Relaxed crystal structures

Na8Li9Fe4O16 (P1), relaxed in r2SCAN+U:
{"group": "P1", "cell": {"a": 6.551, "b": 7.908, "c": 8.084, "alpha": 89.41, "beta": 88.69, "gamma": 89.69}, "sites": [["Na", "1a", 0, 0, 0], ["Na", "1a", 0.011, 0.4953, 0.488], ["Na", "1a", 0.2194, 0.7753, 0.7607], ["Na", "1a", 0.2286, 0.2491, 0.2559], ["Na", "1a", 0.4819, 0.4911, 0.5204], ["Na", "1a", 0.5026, 0.9997, 0.0427], ["Na", "1a", 0.7627, 0.7271, 0.2468], ["Na", "1a", 0.7927, 0.2383, 0.7421], ["Li", "1a", -0.0014, 0.9782, 0.3646], ["Li", "1a", 0.2189, 0.1434, 0.5762], ["Li", "1a", 0.2812, 0.7841, 0.4214], ["Li", "1a", 0.5111, 0.0094, 0.6624], ["Li", "1a", 0.498, 0.4893, 0.1653], ["Li", "1a", 0.5177, 0.529, 0.8593], ["Li", "1a", 0.7488, 0.7425, 0.9267], ["Li", "1a", 0.7747, 0.3017, 0.0867], ["Li", "1a", 0.9971, 0.5177, 0.8724], ["Fe", "1a", 0.2373, 0.7164, 0.1327], ["Fe", "1a", 0.2689, 0.2807, 0.8744], ["Fe", "1a", 0.7291, 0.2096, 0.3823], ["Fe", "1a", 0.7598, 0.7744, 0.6316], ["O", "1a", 0.0149, 0.2884, 0.9608], ["O", "1a", 0.0048, 0.7092, 0.0045], ["O", "1a", 0.2276, 0.9334, 0.2294], ["O", "1a", 0.261, 0.4717, 0.7561], ["O", "1a", 0.2701, 0.5539, 0.3017], ["O", "1a", 0.2799, 0.0671, 0.8017], ["O", "1a", 0.5013, 0.6947, 0.0276], ["O", "1a", 0.5068, 0.3068, 0.9832], ["O", "1a", 0.4937, 0.1932, 0.4983], ["O", "1a", 0.5026, 0.7873, 0.5664], ["O", "1a", 0.7238, 0.4238, 0.2989], ["O", "1a", 0.7516, 0.9452, 0.7788], ["O", "1a", 0.7657, 0.5585, 0.7214], ["O", "1a", 0.7609, 0.0435, 0.2343], ["O", "1a", 0.9801, 0.2015, 0.4735], ["O", "1a", 0.9967, 0.7895, 0.5204]]}
